Relaxed structures: Fd-3m NdPt2(110) on Fm-3m Au(111)

3 cells of NdPt2(110) on 17 of Au(111), with [001] along [2-31]; the film is strained by +0.7% and −2.8% in the plane and +1.3% along its normal. The learned potential PET-MAD placed the film on the substrate, for up to three pairs of terminations. DFT then relaxed up to 6 Å on each side of the interface, with the rest of the substrate held and the rest of the film rigid, and the same atoms of each slab alone.

The interface (85 Au, 30 Nd and 60 Pt atoms), relaxed in r2SCAN+rVV10:
175
Lattice="-1.4537 7.5535 0 -15.9904 -2.5178 0 0 0 38.4" pbc="T T F"
Au -15.989 -0.842 6.975
Au -13.082 -0.842 6.975
Au -10.174 -0.842 6.975
Au -7.267 -0.842 6.975
Au -14.535 1.676 6.975
Au -11.628 1.676 6.975
Au -8.721 1.676 6.975
Au -5.813 1.676 6.975
Au -2.906 1.676 6.975
Au -15.989 4.194 6.975
Au -13.082 4.194 6.975
Au -10.174 4.194 6.975
Au -7.267 4.194 6.975
Au -4.359 4.194 6.975
Au -1.452 4.194 6.975
Au -5.813 6.712 6.975
Au -2.906 6.712 6.975
Au -14.537 -0.004 9.403
Au -11.629 -0.004 9.403
Au -8.722 -0.004 9.403
Au -5.814 -0.004 9.403
Au -2.907 -0.004 9.403
Au -15.99 2.514 9.403
Au -13.083 2.514 9.403
Au -10.176 2.514 9.403
Au -7.268 2.514 9.403
Au -4.361 2.514 9.403
Au -1.454 2.514 9.403
Au -14.537 5.032 9.403
Au -11.629 5.032 9.403
Au -8.722 5.032 9.403
Au -5.814 5.032 9.403
Au -2.907 5.032 9.403
Au -1.453 7.55 9.403
Au -14.537 -1.679 11.774
Au -11.629 -1.679 11.774
Au -15.99 0.839 11.774
Au -13.083 0.839 11.774
Au -10.176 0.839 11.774
Au -7.268 0.839 11.774
Au -4.361 0.839 11.774
Au -1.454 0.839 11.774
Au -14.537 3.357 11.774
Au -11.629 3.357 11.774
Au -8.722 3.357 11.774
Au -5.815 3.357 11.774
Au -2.907 3.357 11.774
Au -10.176 5.875 11.774
Au -7.268 5.875 11.774
Au -4.361 5.875 11.774
Au -1.454 5.875 11.774
Au -10.239 -0.885 14.116
Au -7.325 -0.87 14.078
Au -11.564 1.625 14.067
Au -8.66 1.683 14.108
Au -5.771 1.725 14.115
Au -15.952 4.18 14.127
Au -13.11 4.226 14.132
Au -10.185 4.177 14.125
Au -1.433 4.18 14.144
Au -5.799 6.7 14.142
Au -2.938 6.747 14.053
Au -13.158 -0.866 14.224
Au -16.004 -0.78 14.154
Au -14.539 1.67 14.163
Au -2.899 1.708 14.218
Au -7.258 4.235 14.183
Au -4.408 4.177 14.174
Au -5.966 0.013 16.299
Au -0.038 -0.005 16.31
Au -12.858 2.48 16.301
Au -2.907 5.117 16.313
Au -8.855 0.002 16.444
Au -9.999 2.566 16.479
Au -7.077 2.579 16.543
Au -11.756 -0.073 16.552
Au -2.92 -0.035 16.602
Au -16 2.626 16.633
Au -11.627 4.944 16.588
Au -8.709 5.154 16.576
Au -14.568 0.162 16.756
Au -4.289 2.465 16.784
Au -1.421 2.556 16.877
Au -14.553 5.036 17.067
Au -5.792 5.074 17.116
Pt -4.849 0.019 18.642
Pt -13.971 2.646 18.631
Pt -8.481 3.416 18.649
Pt -15.632 -1.538 18.69
Pt -10.298 -0.816 18.654
Pt -3.116 4.116 18.705
Nd -7.807 0.387 19.274
Nd -10.993 2.231 19.319
Nd -13.144 -0.353 19.571
Nd -16.275 1.306 19.574
Nd -2.488 1.274 19.553
Nd -5.63 2.949 19.616
Pt -12.787 4.656 20.047
Pt -7.45 5.512 20.028
Pt -2.12 6.334 20.031
Pt -15.463 4.315 20.125
Pt -10.119 5.078 20.096
Pt -4.776 5.85 20.088
Pt -15.747 -1.57 21.347
Pt -10.381 -0.715 21.312
Pt -5.036 0.109 21.307
Pt -13.742 2.49 21.296
Pt -8.396 3.331 21.311
Pt -3.052 4.188 21.355
Nd -16.589 3.053 22.636
Nd -11.256 3.845 22.59
Nd -5.962 4.728 22.645
Nd -14.281 5.452 22.646
Nd -8.986 6.33 22.574
Nd -3.648 7.111 22.626
Pt -14.726 0.465 22.706
Pt -12.061 0.883 22.706
Pt -9.391 1.309 22.711
Pt -6.719 1.734 22.707
Pt -4.055 2.145 22.708
Pt -1.398 2.569 22.743
Pt -15.692 -1.63 24.042
Pt -10.361 -0.791 24.042
Pt -5.031 0.048 24.042
Pt -13.755 2.567 24.041
Pt -8.425 3.406 24.041
Pt -3.095 4.246 24.041
Nd -13.217 -0.281 25.429
Nd -7.887 0.558 25.429
Nd -16.222 1.214 25.429
Nd -2.557 1.397 25.429
Nd -10.892 2.053 25.429
Nd -5.562 2.893 25.429
Pt -15.449 4.248 25.43
Pt -12.777 4.659 25.428
Pt -10.119 5.087 25.43
Pt -7.447 5.498 25.428
Pt -4.788 5.926 25.43
Pt -2.117 6.338 25.428
Pt -15.696 -1.613 26.839
Pt -10.366 -0.774 26.839
Pt -5.036 0.066 26.839
Pt -13.747 2.546 26.837
Pt -8.417 3.385 26.837
Pt -3.086 4.225 26.837
Nd -16.604 2.994 28.171
Nd -11.274 3.833 28.171
Nd -5.944 4.673 28.171
Nd -14.278 5.497 28.172
Nd -8.948 6.336 28.172
Nd -3.618 7.175 28.172
Pt -14.711 0.461 28.28
Pt -12.051 0.897 28.311
Pt -9.381 1.3 28.28
Pt -6.721 1.737 28.311
Pt -4.051 2.139 28.28
Pt -1.391 2.576 28.311
Pt -15.752 -1.314 30.01
Pt -10.422 -0.475 30.01
Pt -5.091 0.364 30.01
Pt -13.702 2.265 29.997
Pt -8.372 3.104 29.997
Pt -3.042 3.943 29.997
Pt -15.443 4.258 30.637
Pt -10.112 5.098 30.637
Pt -4.782 5.937 30.637
Pt -12.772 4.663 30.682
Pt -7.441 5.502 30.682
Pt -2.111 6.341 30.682
Nd -13.187 -0.485 31.236
Nd -7.857 0.355 31.236
Nd -2.527 1.194 31.236
Nd -16.265 1.45 31.249
Nd -10.935 2.29 31.249
Nd -5.605 3.129 31.249

The strained slab of Fd-3m NdPt2(110) alone (30 Nd and 60 Pt atoms), relaxed in r2SCAN+rVV10:
90
Lattice="-1.4537 7.5535 0 -15.9904 -2.5178 0 0 0 26.88" pbc="T T F"
Nd -16.385 1.65 7.021
Nd -11.056 2.49 7.029
Nd -5.724 3.329 7.029
Pt -13.82 2.578 7.431
Pt -8.487 3.417 7.431
Pt -3.154 4.256 7.431
Pt -15.867 -1.13 7.581
Pt -10.538 -0.289 7.582
Pt -5.207 0.55 7.582
Nd -13.314 -0.079 8.594
Nd -7.982 0.761 8.595
Nd -2.65 1.6 8.595
Pt -15.504 4.312 8.724
Pt -12.841 4.767 8.684
Pt -10.174 5.152 8.724
Pt -7.511 5.607 8.685
Pt -4.843 5.99 8.723
Pt -2.181 6.446 8.685
Pt -15.712 -1.655 10.149
Pt -10.383 -0.816 10.149
Pt -5.051 0.023 10.149
Pt -13.761 2.619 10.081
Pt -8.432 3.458 10.081
Pt -3.102 4.297 10.081
Nd -16.578 2.897 11.144
Nd -11.248 3.738 11.146
Nd -5.918 4.577 11.146
Nd -14.3 5.375 11.426
Nd -8.969 6.215 11.427
Nd -3.639 7.053 11.427
Pt -14.728 0.455 11.468
Pt -12.079 0.838 11.493
Pt -9.398 1.294 11.467
Pt -6.749 1.677 11.493
Pt -4.068 2.133 11.468
Pt -1.419 2.516 11.493
Pt -15.686 -1.64 12.805
Pt -10.356 -0.801 12.805
Pt -5.026 0.038 12.805
Pt -13.749 2.557 12.805
Pt -8.419 3.397 12.805
Pt -3.089 4.236 12.805
Nd -13.212 -0.291 14.192
Nd -7.882 0.548 14.192
Nd -16.217 1.204 14.192
Nd -2.551 1.388 14.192
Nd -10.887 2.044 14.192
Nd -5.556 2.883 14.192
Pt -15.443 4.238 14.193
Pt -12.771 4.649 14.191
Pt -10.113 5.077 14.193
Pt -7.441 5.489 14.191
Pt -4.783 5.916 14.193
Pt -2.111 6.328 14.191
Pt -15.691 -1.623 15.603
Pt -10.36 -0.784 15.603
Pt -5.03 0.056 15.603
Pt -13.741 2.537 15.6
Pt -8.411 3.376 15.6
Pt -3.081 4.215 15.6
Nd -16.598 2.984 16.935
Nd -11.268 3.824 16.935
Nd -5.938 4.663 16.935
Nd -14.272 5.487 16.936
Nd -8.942 6.326 16.936
Nd -3.612 7.165 16.936
Pt -14.706 0.451 17.043
Pt -9.376 1.29 17.043
Pt -4.045 2.129 17.043
Pt -12.045 0.887 17.075
Pt -6.715 1.727 17.075
Pt -1.385 2.566 17.075
Pt -15.746 -1.324 18.773
Pt -10.416 -0.485 18.773
Pt -5.086 0.354 18.773
Pt -13.697 2.255 18.76
Pt -8.366 3.094 18.76
Pt -3.036 3.933 18.76
Pt -15.437 4.248 19.4
Pt -12.766 4.653 19.445
Pt -10.107 5.088 19.4
Pt -7.436 5.492 19.445
Pt -4.777 5.927 19.4
Pt -2.106 6.331 19.445
Nd -13.181 -0.494 19.999
Nd -7.851 0.345 19.999
Nd -2.521 1.184 19.999
Nd -16.26 1.44 20.012
Nd -10.93 2.28 20.012
Nd -5.6 3.119 20.012

The interface (85 Au, 30 Nd and 60 Pt atoms), relaxed in r2SCAN+rVV10:
175
Lattice="-1.4537 7.5535 0 -15.9904 -2.5178 0 0 0 38.4" pbc="T T F"
Au -15.989 -0.842 6.718
Au -13.082 -0.842 6.718
Au -10.174 -0.842 6.718
Au -7.267 -0.842 6.718
Au -14.535 1.676 6.718
Au -11.628 1.676 6.718
Au -8.721 1.676 6.718
Au -5.813 1.676 6.718
Au -2.906 1.676 6.718
Au -15.989 4.194 6.718
Au -13.082 4.194 6.718
Au -10.174 4.194 6.718
Au -7.267 4.194 6.718
Au -4.359 4.194 6.718
Au -1.452 4.194 6.718
Au -5.813 6.712 6.718
Au -2.906 6.712 6.718
Au -14.537 -0.004 9.146
Au -11.629 -0.004 9.146
Au -8.722 -0.004 9.146
Au -5.814 -0.004 9.146
Au -2.907 -0.004 9.146
Au -15.99 2.514 9.146
Au -13.083 2.514 9.146
Au -10.176 2.514 9.146
Au -7.268 2.514 9.146
Au -4.361 2.514 9.146
Au -1.454 2.514 9.146
Au -14.537 5.032 9.146
Au -11.629 5.032 9.146
Au -8.722 5.032 9.146
Au -5.814 5.032 9.146
Au -2.907 5.032 9.146
Au -1.453 7.55 9.146
Au -14.537 -1.679 11.517
Au -11.629 -1.679 11.517
Au -15.99 0.839 11.517
Au -13.083 0.839 11.517
Au -10.176 0.839 11.517
Au -7.268 0.839 11.517
Au -4.361 0.839 11.517
Au -1.454 0.839 11.517
Au -14.537 3.357 11.517
Au -11.629 3.357 11.517
Au -8.722 3.357 11.517
Au -5.815 3.357 11.517
Au -2.907 3.357 11.517
Au -10.176 5.875 11.517
Au -7.268 5.875 11.517
Au -4.361 5.875 11.517
Au -1.454 5.875 11.517
Au -11.669 1.616 13.785
Au -8.724 1.606 13.823
Au -5.832 1.575 13.802
Au -13.022 4.24 13.759
Au -13.126 -0.77 13.873
Au -14.615 1.678 13.88
Au -2.885 1.7 13.855
Au -10.142 4.246 13.882
Au -7.227 4.183 13.882
Au -4.331 4.187 13.898
Au -16.039 4.263 13.856
Au -5.839 6.683 13.948
Au -2.895 6.749 13.855
Au -16.025 -0.836 13.993
Au -1.462 4.194 13.952
Au -7.266 -0.857 14.074
Au -10.192 -0.837 14.056
Au -10.308 2.359 15.994
Au -13.046 2.622 16.029
Au -4.539 2.185 16.119
Au -7.245 2.338 16.12
Au -14.343 5.123 16.051
Au -2.846 0.097 16.204
Au -15.957 2.804 16.237
Au -8.603 4.927 16.313
Au -5.581 4.976 16.328
Au -2.718 5.367 16.276
Au -14.634 -0.335 16.418
Au -1.456 2.656 16.48
Au -8.634 -0.06 16.601
Au -11.508 5.055 16.557
Au -11.638 -0.033 16.791
Au -5.694 -0.627 17.658
Au -0.299 0.12 17.665
Pt -3.67 3.629 18.137
Pt -14.37 1.826 18.166
Pt -8.937 2.794 18.168
Nd -11.812 2.924 18.941
Nd -14.798 4.836 18.887
Nd -6.499 3.878 19.04
Nd -4.273 6.447 18.964
Nd -1.152 4.74 19.074
Nd -9.66 5.582 19.091
Pt -10.027 0.463 19.211
Pt -15.308 -0.424 19.348
Pt -4.686 1.347 19.299
Pt -7.349 0.901 19.392
Pt -2.001 1.803 19.363
Pt -12.658 0.102 19.463
Pt -5.616 -0.877 20.541
Pt -12.399 5.821 20.518
Pt -1.773 7.479 20.537
Pt -14.472 1.657 20.793
Pt -9.106 2.486 20.771
Pt -3.745 3.361 20.77
Nd -13.873 -1.195 21.982
Nd -8.552 -0.304 22.002
Nd -3.21 0.51 21.966
Nd -11.582 1.226 21.999
Nd -6.234 2.053 21.986
Nd -0.915 2.879 22
Pt -16.108 3.391 22.045
Pt -13.441 3.814 21.97
Pt -10.777 4.23 22.016
Pt -8.117 4.652 21.979
Pt -5.445 5.059 22.022
Pt -2.79 5.498 22.03
Pt -11.026 -1.636 23.37
Pt -5.703 -0.796 23.357
Pt -0.371 0.065 23.355
Pt -9.086 2.599 23.441
Pt -3.76 3.427 23.441
Pt -14.411 1.768 23.451
Pt -15.371 -0.375 24.755
Pt -12.713 0.053 24.757
Pt -10.041 0.464 24.755
Pt -7.383 0.892 24.757
Pt -4.711 1.303 24.755
Pt -2.053 1.731 24.757
Nd -11.935 3.078 24.756
Nd -6.605 3.917 24.756
Nd -14.94 4.573 24.756
Nd -1.275 4.756 24.756
Nd -9.61 5.412 24.756
Nd -4.28 6.251 24.756
Pt -14.415 1.764 26.109
Pt -9.085 2.603 26.109
Pt -3.755 3.442 26.109
Pt -11.023 -1.626 26.194
Pt -5.693 -0.787 26.194
Pt -0.362 0.052 26.194
Nd -11.565 1.21 27.507
Nd -6.235 2.049 27.507
Nd -0.905 2.888 27.507
Nd -13.878 -1.288 27.613
Nd -8.548 -0.449 27.613
Nd -3.218 0.39 27.613
Pt -16.138 3.369 27.598
Pt -13.469 3.84 27.602
Pt -10.808 4.209 27.598
Pt -8.138 4.679 27.602
Pt -5.478 5.048 27.598
Pt -2.808 5.518 27.602
Pt -14.415 1.68 28.836
Pt -9.085 2.519 28.836
Pt -3.755 3.359 28.836
Pt -12.399 5.58 29.372
Pt -7.069 6.419 29.372
Pt -1.739 7.259 29.372
Pt -12.668 0.009 30.078
Pt -7.338 0.848 30.078
Pt -2.008 1.688 30.078
Pt -15.361 -0.443 30.174
Pt -10.031 0.396 30.174
Pt -4.701 1.235 30.174
Nd -11.922 2.896 30.614
Nd -6.592 3.735 30.614
Nd -1.262 4.575 30.614
Nd -14.997 4.895 30.896
Nd -9.667 5.734 30.896
Nd -4.337 6.573 30.896
Pt -14.524 2.075 31.459
Pt -9.194 2.914 31.459
Pt -3.864 3.754 31.459

The strained slab of Fd-3m NdPt2(110) alone (30 Nd and 60 Pt atoms), relaxed in r2SCAN+rVV10:
90
Lattice="-1.4537 7.5535 0 -15.9904 -2.5178 0 0 0 26.88" pbc="T T F"
Pt -14.44 1.977 6.829
Pt -9.107 2.819 6.829
Pt -3.78 3.662 6.827
Nd -11.862 2.846 7.832
Nd -6.532 3.69 7.84
Nd -1.207 4.528 7.837
Nd -14.913 4.639 7.8
Nd -9.581 5.485 7.787
Nd -4.254 6.334 7.766
Pt -15.36 -0.454 8.124
Pt -10.029 0.387 8.121
Pt -4.7 1.229 8.118
Pt -12.671 -0.046 8.232
Pt -7.34 0.795 8.231
Pt -2.012 1.638 8.228
Pt -12.344 5.616 8.986
Pt -7.011 6.459 8.988
Pt -1.696 7.296 8.989
Pt -14.413 1.644 9.432
Pt -9.083 2.484 9.432
Pt -3.754 3.324 9.432
Pt -13.461 3.815 10.646
Pt -8.132 4.655 10.644
Pt -2.801 5.49 10.65
Nd -13.885 -1.219 10.725
Nd -8.554 -0.382 10.722
Nd -3.223 0.453 10.717
Pt -16.126 3.335 10.701
Pt -10.796 4.172 10.705
Pt -5.466 5.01 10.707
Nd -11.561 1.162 10.764
Nd -6.23 2 10.766
Nd -0.902 2.841 10.765
Pt -11.034 -1.648 12.039
Pt -5.704 -0.809 12.04
Pt -0.374 0.031 12.039
Pt -14.397 1.74 12.112
Pt -9.065 2.579 12.112
Pt -3.736 3.415 12.113
Pt -15.366 -0.398 13.446
Pt -12.708 0.03 13.448
Pt -10.036 0.442 13.446
Pt -7.378 0.87 13.448
Pt -4.706 1.281 13.446
Pt -2.047 1.709 13.448
Nd -11.93 3.055 13.447
Nd -6.6 3.895 13.447
Nd -14.935 4.55 13.447
Nd -1.27 4.734 13.447
Nd -9.605 5.39 13.447
Nd -4.275 6.229 13.447
Pt -14.41 1.742 14.8
Pt -9.08 2.581 14.8
Pt -3.75 3.42 14.8
Pt -11.018 -1.648 14.885
Pt -5.688 -0.809 14.885
Pt -0.357 0.03 14.885
Nd -11.56 1.187 16.198
Nd -6.23 2.026 16.198
Nd -0.9 2.866 16.198
Nd -13.873 -1.311 16.304
Nd -8.543 -0.471 16.304
Nd -3.213 0.368 16.304
Pt -16.133 3.347 16.289
Pt -13.464 3.817 16.293
Pt -10.803 4.186 16.289
Pt -8.133 4.656 16.293
Pt -5.473 5.026 16.289
Pt -2.803 5.496 16.293
Pt -14.41 1.658 17.527
Pt -9.08 2.497 17.527
Pt -3.75 3.336 17.527
Pt -12.394 5.558 18.063
Pt -7.064 6.397 18.063
Pt -1.734 7.236 18.063
Pt -12.663 -0.013 18.769
Pt -7.333 0.826 18.769
Pt -2.003 1.665 18.769
Pt -15.356 -0.466 18.865
Pt -10.026 0.374 18.865
Pt -4.696 1.213 18.865
Nd -11.917 2.874 19.305
Nd -6.587 3.713 19.305
Nd -1.257 4.552 19.305
Nd -14.992 4.873 19.587
Nd -9.662 5.712 19.587
Nd -4.332 6.551 19.587
Pt -14.519 2.053 20.15
Pt -9.189 2.892 20.15
Pt -3.859 3.731 20.15

The interface (85 Au, 30 Nd and 60 Pt atoms), relaxed in r2SCAN+rVV10:
175
Lattice="-1.4537 7.5535 0 -15.9904 -2.5178 0 0 0 38.4" pbc="T T F"
Au -15.989 -0.842 6.63
Au -13.082 -0.842 6.63
Au -10.174 -0.842 6.63
Au -7.267 -0.842 6.63
Au -14.535 1.676 6.63
Au -11.628 1.676 6.63
Au -8.721 1.676 6.63
Au -5.813 1.676 6.63
Au -2.906 1.676 6.63
Au -15.989 4.194 6.63
Au -13.082 4.194 6.63
Au -10.174 4.194 6.63
Au -7.267 4.194 6.63
Au -4.359 4.194 6.63
Au -1.452 4.194 6.63
Au -5.813 6.712 6.63
Au -2.906 6.712 6.63
Au -14.537 -0.004 9.058
Au -11.629 -0.004 9.058
Au -8.722 -0.004 9.058
Au -5.814 -0.004 9.058
Au -2.907 -0.004 9.058
Au -15.99 2.514 9.058
Au -13.083 2.514 9.058
Au -10.176 2.514 9.058
Au -7.268 2.514 9.058
Au -4.361 2.514 9.058
Au -1.454 2.514 9.058
Au -14.537 5.032 9.058
Au -11.629 5.032 9.058
Au -8.722 5.032 9.058
Au -5.814 5.032 9.058
Au -2.907 5.032 9.058
Au -1.453 7.55 9.058
Au -14.537 -1.679 11.429
Au -11.629 -1.679 11.429
Au -15.99 0.839 11.429
Au -13.083 0.839 11.429
Au -10.176 0.839 11.429
Au -7.268 0.839 11.429
Au -4.361 0.839 11.429
Au -1.454 0.839 11.429
Au -14.537 3.357 11.429
Au -11.629 3.357 11.429
Au -8.722 3.357 11.429
Au -5.815 3.357 11.429
Au -2.907 3.357 11.429
Au -10.176 5.875 11.429
Au -7.268 5.875 11.429
Au -4.361 5.875 11.429
Au -1.454 5.875 11.429
Au -7.263 4.093 13.673
Au -4.351 4.07 13.724
Au -10.211 4.174 13.692
Au -10.205 -0.779 13.836
Au -13.097 -0.713 13.829
Au -5.797 1.593 13.76
Au -2.887 1.634 13.828
Au -14.604 1.723 13.768
Au -11.625 1.759 13.779
Au -1.469 4.147 13.758
Au -15.988 4.301 13.809
Au -13.127 4.306 13.767
Au -5.808 6.657 13.806
Au -2.866 6.785 13.779
Au -15.939 -0.834 13.894
Au -7.277 -0.849 13.874
Au -8.739 1.71 14.187
Au -8.707 4.601 15.944
Au -3.064 5.116 15.938
Au -5.835 4.762 15.97
Au -16.287 2.72 16.104
Au -13.601 2.832 16.141
Au -3.847 0.46 16.18
Au -1.424 2.224 16.197
Au -11.464 4.501 16.222
Au -12.542 -1.906 16.282
Au -8.872 -0.41 16.263
Au -14.573 0.16 16.317
Au -11.618 0.691 16.262
Au -6.698 1.531 16.301
Au -9.462 2.309 17.227
Au -2.017 7.244 17.228
Au -4.116 3.044 17.32
Au -7.441 6.477 17.375
Nd -4.568 6.054 18.544
Nd -6.936 3.514 18.599
Nd -1.508 4.246 18.615
Nd -15.251 4.34 18.577
Pt -15.675 -0.702 18.728
Pt -10.381 0.097 18.722
Nd -12.242 2.541 18.692
Nd -10.005 5.206 18.726
Pt -13.033 -0.359 18.764
Pt -2.348 1.38 18.798
Pt -7.717 0.556 18.871
Pt -5.04 0.988 18.856
Pt -14.734 1.38 20.059
Pt -9.45 2.252 20.07
Pt -4.06 3.088 20.122
Pt -12.72 5.571 20.067
Pt -7.434 6.415 20.146
Pt -2.074 7.262 20.086
Nd -14.172 -1.473 21.444
Pt -16.399 3.058 21.428
Pt -13.75 3.487 21.392
Pt -8.419 4.307 21.447
Pt -5.744 4.751 21.448
Pt -3.073 5.179 21.431
Nd -8.839 -0.601 21.513
Nd -3.51 0.206 21.46
Nd -11.858 0.852 21.495
Nd -6.52 1.743 21.485
Nd -1.198 2.553 21.485
Pt -11.095 3.903 21.484
Pt -14.702 1.425 22.85
Pt -9.39 2.24 22.837
Pt -2.104 7.239 22.843
Pt -4.044 3.107 22.855
Pt -12.794 5.55 22.854
Pt -7.449 6.385 22.864
Pt -15.675 -0.712 24.193
Pt -13.017 -0.284 24.195
Pt -10.345 0.127 24.193
Pt -7.687 0.555 24.195
Pt -5.015 0.966 24.193
Pt -2.357 1.394 24.195
Nd -12.239 2.74 24.194
Nd -6.909 3.58 24.194
Nd -15.244 4.236 24.194
Nd -1.579 4.419 24.194
Nd -9.914 5.075 24.194
Nd -4.584 5.914 24.194
Pt -14.715 1.392 25.579
Pt -9.385 2.232 25.579
Pt -4.055 3.071 25.579
Pt -12.775 5.588 25.579
Pt -7.445 6.427 25.579
Pt -2.115 7.266 25.579
Pt -16.435 3.028 26.929
Pt -13.74 3.479 26.946
Pt -11.105 3.867 26.929
Pt -8.41 4.318 26.946
Pt -5.775 4.706 26.929
Pt -3.08 5.157 26.946
Nd -11.868 0.858 27.014
Nd -6.538 1.697 27.014
Nd -1.208 2.537 27.014
Nd -14.141 -1.706 27.353
Nd -8.811 -0.866 27.353
Nd -3.481 -0.027 27.353
Pt -14.727 1.39 28.266
Pt -9.397 2.229 28.266
Pt -4.067 3.069 28.266
Pt -12.796 5.611 28.373
Pt -7.466 6.451 28.373
Pt -2.136 7.29 28.373
Pt -13.059 -0.155 29.736
Pt -7.729 0.684 29.736
Pt -2.399 1.523 29.736
Pt -15.72 -0.567 29.772
Pt -10.389 0.273 29.772
Pt -5.059 1.112 29.772
Nd -12.295 2.941 29.993
Nd -6.964 3.78 29.993
Nd -1.634 4.62 29.993
Pt -14.874 1.97 30.843
Pt -9.544 2.809 30.843
Pt -4.214 3.649 30.843
Pt -12.815 5.638 31.066
Pt -7.485 6.477 31.066
Pt -2.155 7.316 31.066
Nd -15.421 4.912 31.495
Nd -10.091 5.751 31.495
Nd -4.761 6.591 31.495

The strained slab of Fd-3m NdPt2(110) alone (30 Nd and 60 Pt atoms), relaxed in r2SCAN+rVV10:
90
Lattice="-1.4537 7.5535 0 -15.9904 -2.5178 0 0 0 26.88" pbc="T T F"
Nd -12.216 2.601 7.209
Nd -6.886 3.438 7.203
Nd -1.556 4.28 7.206
Nd -15.279 4.425 7.198
Nd -9.95 5.262 7.2
Nd -4.619 6.102 7.198
Pt -15.684 -0.689 7.529
Pt -10.354 0.15 7.529
Pt -5.023 0.988 7.529
Pt -13.021 -0.263 7.596
Pt -7.69 0.573 7.595
Pt -2.36 1.415 7.596
Pt -14.774 1.632 8.349
Pt -4.113 3.31 8.349
Pt -7.397 6.226 8.35
Pt -9.44 2.469 8.351
Pt -12.73 5.39 8.354
Pt -2.068 7.067 8.351
Pt -16.403 3.102 9.941
Pt -13.733 3.5 9.947
Pt -11.073 3.94 9.939
Pt -8.404 4.341 9.947
Pt -5.744 4.779 9.941
Pt -3.073 5.179 9.946
Nd -14.182 -1.452 10.047
Nd -8.851 -0.613 10.047
Nd -3.521 0.226 10.047
Nd -6.515 1.759 10.05
Nd -11.845 0.919 10.052
Nd -1.185 2.598 10.051
Pt -14.716 1.416 11.319
Pt -9.385 2.256 11.319
Pt -4.055 3.095 11.319
Pt -12.782 5.606 11.318
Pt -7.451 6.446 11.318
Pt -2.122 7.285 11.318
Pt -15.679 -0.689 12.699
Pt -13.021 -0.261 12.701
Pt -10.349 0.15 12.699
Pt -7.691 0.578 12.701
Pt -5.019 0.99 12.699
Pt -2.361 1.418 12.701
Nd -12.243 2.764 12.7
Nd -6.913 3.603 12.7
Nd -15.248 4.259 12.7
Nd -1.583 4.442 12.7
Nd -9.918 5.098 12.7
Nd -4.588 5.938 12.7
Pt -14.719 1.416 14.086
Pt -9.389 2.255 14.086
Pt -4.059 3.094 14.086
Pt -12.779 5.611 14.086
Pt -7.449 6.45 14.086
Pt -2.119 7.289 14.086
Pt -16.439 3.051 15.435
Pt -11.109 3.89 15.435
Pt -5.778 4.729 15.435
Nd -11.872 0.881 15.521
Nd -6.542 1.721 15.521
Nd -1.212 2.56 15.521
Pt -13.744 3.502 15.453
Pt -8.414 4.341 15.453
Pt -3.084 5.18 15.453
Nd -14.145 -1.682 15.86
Nd -8.815 -0.843 15.86
Nd -3.485 -0.004 15.86
Pt -14.731 1.414 16.772
Pt -9.401 2.253 16.772
Pt -4.071 3.092 16.772
Pt -12.8 5.635 16.88
Pt -7.47 6.474 16.88
Pt -2.14 7.313 16.88
Pt -13.063 -0.132 18.242
Pt -7.733 0.707 18.242
Pt -2.403 1.547 18.242
Pt -15.723 -0.543 18.279
Pt -10.393 0.296 18.279
Pt -5.063 1.135 18.279
Nd -12.299 2.965 18.499
Nd -6.968 3.804 18.499
Nd -1.638 4.643 18.499
Pt -14.878 1.993 19.349
Pt -9.548 2.833 19.349
Pt -4.218 3.672 19.349
Pt -12.819 5.661 19.573
Pt -7.489 6.5 19.573
Pt -2.159 7.34 19.573
Nd -15.425 4.935 20.002
Nd -10.095 5.775 20.002
Nd -4.765 6.614 20.002
